Relaxed structures: P-6m2 TaN(10-10) on I41/a HfGeO4(112)

5 cells of TaN(10-10) on 1 of HfGeO4(112), with [1-21-6] along [11-1]; the film is strained by +5.0% and −3.4% in the plane and −0.2% along its normal. The learned potential PET-MAD placed the film on the substrate, for up to three pairs of terminations. DFT then relaxed up to 6 Å on each side of the interface, with the rest of the substrate held and the rest of the film rigid, and the same atoms of each slab alone.

The interface (14 Ge, 14 Hf, 25 N, 56 O and 25 Ta atoms), relaxed in r2SCAN+rVV10:
134
Lattice="6.2493 0 0 0 6.8527 0 0 0 44.8" pbc="T T F"
O 2.695 5.784 6.686
O 4.712 3.279 6.955
O 2.474 1.771 7.129
O 5.192 0.227 7.311
Ge 4.273 1.759 7.677
O 0.428 4.764 7.666
Hf 4.267 5.142 7.731
Hf 1.325 6.735 7.798
Ge 1.375 3.243 7.878
O 0.533 1.866 8.538
O 2.748 3.931 8.702
O 3.033 6.616 8.957
O 4.401 2.028 9.474
O 4.696 4.81 9.834
O 0.507 6.568 9.82
O 0.866 3.599 10.453
Hf 6.183 1.688 10.614
Ge 3.097 0.02 10.686
Hf 3.118 3.423 10.675
Ge 6.217 5.102 10.661
O 2.163 1.508 10.858
O 4.657 0.341 11.447
O 2.57 5.347 11.407
O 4.883 3.101 11.781
O 0.089 5.466 12.392
O 0.308 1.386 12.727
O 2.402 3.226 12.772
O 2.761 0.2 13.319
Hf 4.984 0 13.519
Ge 1.86 1.713 13.519
Ge 4.984 3.426 13.519
Hf 1.86 5.139 13.519
O 4.083 4.939 13.719
O 4.442 1.913 14.265
O 0.287 3.753 14.31
O 0.506 6.526 14.646
O 1.967 2.04 15.257
O 2.187 4.813 15.592
O 4.281 6.652 15.637
O 4.639 3.627 16.184
Ge 0.614 0 16.384
Hf 3.738 1.713 16.384
Hf 0.614 3.426 16.384
Ge 3.738 5.139 16.384
O 5.962 1.513 16.584
O 0.071 5.34 17.131
O 2.165 0.327 17.176
O 2.385 3.099 17.511
O 3.846 5.466 18.123
O 4.065 1.386 18.458
O 6.16 3.226 18.503
O 0.269 0.2 19.05
Hf 2.492 0 19.25
Ge 5.617 1.713 19.25
Ge 2.492 3.426 19.25
Hf 5.617 5.139 19.25
O 1.591 4.939 19.45
O 1.949 1.913 19.996
O 4.044 3.753 20.041
O 4.263 6.526 20.376
O 5.734 2.04 20.988
O 5.924 4.826 21.323
O 1.784 6.643 21.397
O 2.197 3.654 21.906
Ge 4.389 0.064 22.087
Hf 1.276 1.732 22.113
Ge 1.234 5.117 22.087
O 3.483 1.556 22.25
Hf 4.396 3.436 22.175
O 5.891 0.383 22.945
O 3.844 5.478 22.971
O 6.211 3.123 23.243
O 1.223 5.287 23.845
O 1.682 1.285 24.105
O 3.846 3.242 24.26
Ge 0.275 3.777 24.884
Hf 6.223 0.269 25.025
Hf 3.2 5.3 25.004
O 4.019 0.521 25.242
Ge 2.906 1.985 25.206
O 5.373 5.072 25.407
O 2.009 3.659 25.591
O 6.201 2.22 25.756
O 1.567 6.299 25.91
N 2.191 1.607 27.204
N 5.802 0.149 27.344
N 3.36 5.53 27.317
N 4.508 2.899 27.459
N 0.749 4.265 27.533
Ta 0.177 2.235 27.866
Ta 1.449 6.275 27.904
Ta 3.974 0.835 27.985
Ta 2.677 3.598 28.021
Ta 5.19 4.944 28.019
N 2.688 0.152 29.673
N 5.196 1.512 29.705
N 1.44 2.868 29.711
N 3.937 4.268 29.739
N 0.183 5.651 29.739
Ta 0.817 0.835 30.54
Ta 3.319 2.201 30.563
Ta 5.818 3.569 30.569
Ta 2.057 4.951 30.564
Ta 4.558 6.326 30.559
N 5.813 0.149 32.242
N 2.063 1.52 32.242
N 4.563 2.89 32.242
N 0.814 4.261 32.242
N 3.313 5.632 32.242
Ta 3.937 0.836 33.092
Ta 0.187 2.206 33.092
Ta 2.687 3.577 33.092
Ta 5.187 4.947 33.092
Ta 1.437 6.318 33.092
N 2.688 0.152 34.767
N 5.188 1.522 34.767
N 1.438 2.893 34.767
N 3.938 4.263 34.767
N 0.188 5.634 34.767
Ta 0.814 0.835 35.62
Ta 3.314 2.206 35.62
Ta 5.814 3.576 35.62
Ta 2.064 4.947 35.62
Ta 4.564 6.317 35.62
N 5.816 0.146 37.295
N 2.066 1.517 37.295
N 4.566 2.887 37.295
N 0.816 4.258 37.295
N 3.316 5.628 37.295
Ta 3.941 0.833 38.121
Ta 0.191 2.203 38.121
Ta 2.691 3.574 38.121
Ta 5.191 4.944 38.121
Ta 1.441 6.315 38.121

The strained slab of P-6m2 TaN(10-10) alone (25 N and 25 Ta atoms), relaxed in r2SCAN+rVV10:
50
Lattice="6.2493 0 0 0 6.8527 0 0 0 24" pbc="T T F"
N 5.796 0.156 6.642
N 2.046 1.526 6.642
N 4.546 2.897 6.642
N 0.797 4.267 6.642
N 3.296 5.638 6.642
Ta 3.921 0.841 7.239
Ta 0.172 2.212 7.239
Ta 2.671 3.582 7.239
Ta 5.171 4.953 7.239
Ta 1.421 6.324 7.239
N 2.671 0.156 8.977
N 5.17 1.526 8.977
N 1.421 2.897 8.977
N 3.921 4.268 8.977
N 0.171 5.638 8.977
Ta 0.796 0.841 9.82
Ta 3.296 2.212 9.82
Ta 5.796 3.582 9.82
Ta 2.046 4.953 9.82
Ta 4.546 6.324 9.82
N 5.796 0.156 11.505
N 2.046 1.526 11.505
N 4.546 2.897 11.505
N 0.796 4.268 11.505
N 3.296 5.638 11.505
Ta 3.92 0.842 12.354
Ta 0.17 2.213 12.354
Ta 2.67 3.583 12.354
Ta 5.169 4.954 12.354
Ta 1.42 6.324 12.354
N 2.671 0.158 14.03
N 5.17 1.529 14.03
N 1.421 2.899 14.03
N 3.92 4.27 14.03
N 0.171 5.64 14.03
Ta 0.797 0.842 14.883
Ta 3.297 2.212 14.883
Ta 5.796 3.583 14.883
Ta 2.047 4.953 14.883
Ta 4.546 6.324 14.883
N 5.798 0.153 16.558
N 2.049 1.523 16.558
N 4.548 2.894 16.558
N 0.799 4.264 16.558
N 3.299 5.635 16.558
Ta 3.923 0.839 17.384
Ta 0.174 2.209 17.384
Ta 2.673 3.58 17.384
Ta 5.173 4.951 17.384
Ta 1.423 6.321 17.384
